Relaxed structures from a DFT study of the coincidence interface of tetragonal MoSi2(110) with O-terminated α-quartz SiO2(0001)

They can include metastable forms and reference structures, such as a clean host or a free molecule. Learned potentials proposed many of the starting structures, and made any amorphous part.

A slab (Mo45O84Si125), relaxed in r2SCAN with the first 48 atoms held:
254
Lattice="13.5521 0 0 6.7438 11.755 0 0 0 33.2799" pbc="T T F"
Si 11.735 5.017 14.493
Si 16.52 6.663 14.738
Si 12.997 10.16 14.816
Si 7.005 3.799 14.852
Si 10.858 0.272 14.953
Si 2.146 1.629 14.973
O 11.549 3.495 15.007
Si 7.978 8.313 15.061
O 16.354 5.294 15.598
O 13.618 8.91 15.634
O 2.365 0.235 15.744
O 16.378 7.924 15.715
O 7.434 2.557 15.796
O 6.739 5.064 15.847
O 11.591 6.006 15.77
O 17.234 10.795 15.959
O 12.468 11.173 15.991
O 11.331 1.356 16.107
O 8.478 7.139 16.116
O 7.2 9.367 16.077
O 1.94 2.75 16.163
Si 11.523 3.014 16.602
Si 16.282 5.297 17.287
Si 13.972 9.064 17.315
Si 11.7 5.409 17.409
Si 16.12 10.508 17.37
Si 7.162 2.565 17.479
Si 7.144 5.148 17.528
Si 7.121 10.484 17.494
Si 11.685 10.558 17.509
Si 9.457 6.569 17.556
Si 2.705 2.8 17.701
Mo 13.926 4.008 17.737
Mo 16.287 7.909 17.711
Mo 9.457 11.721 17.67
Mo 7.171 0.005 17.808
Mo 9.439 3.941 17.776
Si 13.987 6.564 17.817
Mo 7.139 7.89 17.773
Mo 11.673 7.933 17.848
Mo 18.447 11.67 17.755
Si 4.974 1.372 17.879
Mo 4.936 3.928 17.855
Si 4.962 6.47 17.888
Si 9.544 9.224 17.897
Si 9.317 1.348 17.952
Si 18.451 9.164 17.996
Si 13.327 1.708 18.14
O 3.607 3.516 6.326
O 8.861 5.114 6.281
O 9.79 10.215 6.282
O 12.748 1.568 6.353
O 18.322 8.43 6.364
O 14.745 11.512 6.436
O 13.723 6.857 6.53
O 9.105 11.221 7.339
O 7.425 0.891 7.433
O 12.123 2.595 7.432
O 8.328 6.107 7.438
O 17.69 9.535 7.354
O 3.216 4.427 7.599
O 12.993 7.782 7.633
Si 4.226 3.158 7.778
Si 9.199 4.788 7.828
Si 13.082 1.376 7.922
Si 5.169 8.415 7.932
Si 10.066 10.014 7.864
Si 14.998 11.381 8.028
O 5.77 3.401 8.091
Si 14.005 6.595 8.102
O 10.68 4.939 8.394
O 6.637 8.843 8.399
O 0.975 1.695 8.509
O 11.493 10.354 8.491
O 3.661 1.913 8.639
O 8.41 3.627 8.623
O 9.329 8.838 8.684
O 16.44 11.609 8.663
O 12.383 0.209 8.786
O 15.407 6.983 8.757
O 13.315 5.353 8.869
O 4.546 7.296 8.911
O 14.163 10.334 8.925
Si 6.913 3.458 9.23
Si 7.888 8.643 9.405
Si 2.27 1.728 9.461
Si 11.844 5.066 9.5
Si 12.68 10.227 9.578
Si 17.744 11.727 9.595
Si 16.719 6.954 9.697
O 7.779 7.163 10.017
O 6.851 2.097 10.092
O 6.607 4.746 10.166
O 2.338 0.348 10.311
O 11.924 3.677 10.335
O 3.317 5.468 10.316
O 12.534 8.801 10.316
O 2.145 3.01 10.431
O 11.464 6.329 10.447
O 17.926 10.343 10.424
O 10.77 1.243 10.567
O 7.823 9.754 10.585
O 12.549 11.447 10.642
O 16.535 8.102 10.84
Si 7.247 5.985 10.978
Si 2.604 4.332 11.227
Si 6.433 1.055 11.25
Si 11.278 2.571 11.329
Si 11.987 7.617 11.271
Si 8.434 11.038 11.35
Si 17.244 9.383 11.546
O 8.578 5.468 11.732
O 14.798 4.964 11.825
O 7.826 0.708 12.019
O 6.09 6.531 11.961
O 9.987 3.215 12.059
O 7.201 11.716 12.145
O 5.301 1.713 12.203
O 13.258 7.161 12.159
O 10.747 8.176 12.155
O 3.699 3.88 12.329
O 16.15 10.284 12.338
O 12.434 2.109 12.368
O 9.62 10.573 12.359
O 18.408 8.829 12.536
Si 9.337 4.512 12.773
Si 14.153 6.018 12.864
Si 5.531 7.477 13.147
Si 15.315 11.474 13.054
Si 13.235 0.949 13.158
Si 4.519 2.764 13.161
Si 10.341 9.37 13.173
O 10.551 5.353 13.44
O 15.363 6.747 13.616
O 13.193 5.167 13.838
O 8.242 4.054 13.858
O 11.711 9.83 13.89
O 12.17 0.061 14.024
O 9.593 0.583 13.998
O 4.425 6.682 14.003
O 6.838 7.834 14.043
O 14.152 10.837 13.951
O 14.337 1.649 14.106
O 3.451 1.967 14.08
O 5.633 3.511 14.057
O 9.268 8.856 14.283
Mo 1.568 1.972 19.932
Si 8.34 3.293 19.94
Si 10.573 4.593 19.888
Si 15.078 4.617 19.926
Si 12.826 8.545 19.95
Si 8.319 11.129 19.93
Si 12.835 11.109 19.938
Si 17.317 11.124 19.924
Si 8.299 0.642 20.038
Si 3.797 0.654 19.98
Mo 6.056 1.978 20.05
Mo 10.6 1.963 20.021
Si 3.815 3.317 20.003
Si 12.817 3.396 19.955
Si 6.069 4.57 19.964
Mo 3.803 5.921 20.046
Mo 8.321 5.919 19.977
Mo 12.839 5.932 19.998
Si 6.078 7.206 20.012
Si 10.587 7.221 19.972
Si 15.12 7.234 19.951
Si 8.282 8.504 19.97
Mo 15.092 9.817 20.047
Si 12.84 0.564 20.104
Si 17.302 8.51 20.057
Mo 6.065 9.816 20.053
Mo 10.554 9.837 20.059
Si 4.95 1.335 22.235
Si 9.478 1.339 22.221
Si 2.668 2.636 22.235
Si 11.71 2.642 22.247
Mo 9.457 3.947 22.24
Mo 13.971 3.939 22.226
Si 7.205 5.256 22.227
Si 11.706 5.263 22.23
Si 4.918 6.549 22.244
Si 9.432 6.55 22.214
Si 13.948 6.563 22.215
Si 9.444 9.176 22.24
Si 13.962 9.176 22.23
Si 16.202 10.467 22.242
Mo 2.676 0.043 22.262
Mo 7.205 0.029 22.278
Mo 11.725 0.025 22.274
Si 13.992 1.347 22.252
Si 7.201 2.642 22.26
Mo 4.935 3.947 22.261
Si 16.221 5.253 22.258
Mo 7.184 7.863 22.276
Mo 11.698 7.866 22.259
Mo 16.216 7.857 22.288
Si 18.481 9.174 22.266
Si 7.185 10.467 22.281
Si 11.698 10.479 22.265
Si 3.799 0.675 24.527
Si 8.32 0.673 24.525
Si 12.834 0.674 24.532
Mo 1.55 1.994 24.498
Mo 6.071 1.989 24.502
Mo 10.59 1.989 24.496
Si 3.824 3.301 24.525
Si 8.345 3.304 24.521
Si 12.858 3.306 24.524
Si 6.05 4.592 24.526
Si 10.564 4.591 24.515
Si 15.078 4.592 24.527
Mo 3.799 5.903 24.505
Mo 8.32 5.904 24.494
Mo 12.835 5.902 24.488
Si 6.072 7.218 24.534
Si 10.587 7.221 24.519
Si 15.099 7.219 24.532
Si 8.297 8.507 24.534
Si 12.811 8.508 24.525
Si 17.328 8.506 24.539
Mo 6.049 9.825 24.514
Mo 10.564 9.826 24.503
Mo 15.082 9.824 24.508
Si 8.321 11.142 24.541
Si 12.836 11.14 24.539
Si 17.35 11.139 24.545
Mo 2.688 0.034 26.695
Mo 7.206 0.03 26.697
Mo 11.722 0.033 26.697
Mo 4.935 3.946 26.69
Mo 9.455 3.948 26.684
Mo 13.966 3.949 26.689
Si 11.734 5.269 26.748
Mo 7.185 7.861 26.697
Mo 11.699 7.86 26.689
Mo 16.213 7.861 26.699
Si 4.973 1.353 26.761
Si 9.49 1.354 26.758
Si 14.007 1.354 26.761
Si 2.649 2.627 26.761
Si 7.169 2.625 26.759
Si 11.684 2.626 26.76
Si 7.224 5.268 26.758
Si 16.254 5.267 26.764
Si 4.896 6.54 26.765
Si 9.417 6.54 26.754
Si 13.929 6.539 26.755
Si 9.469 9.19 26.764
Si 13.982 9.188 26.762
Si 18.503 9.189 26.774
Si 7.145 10.459 26.776
Si 11.661 10.458 26.766
Si 16.178 10.456 26.772
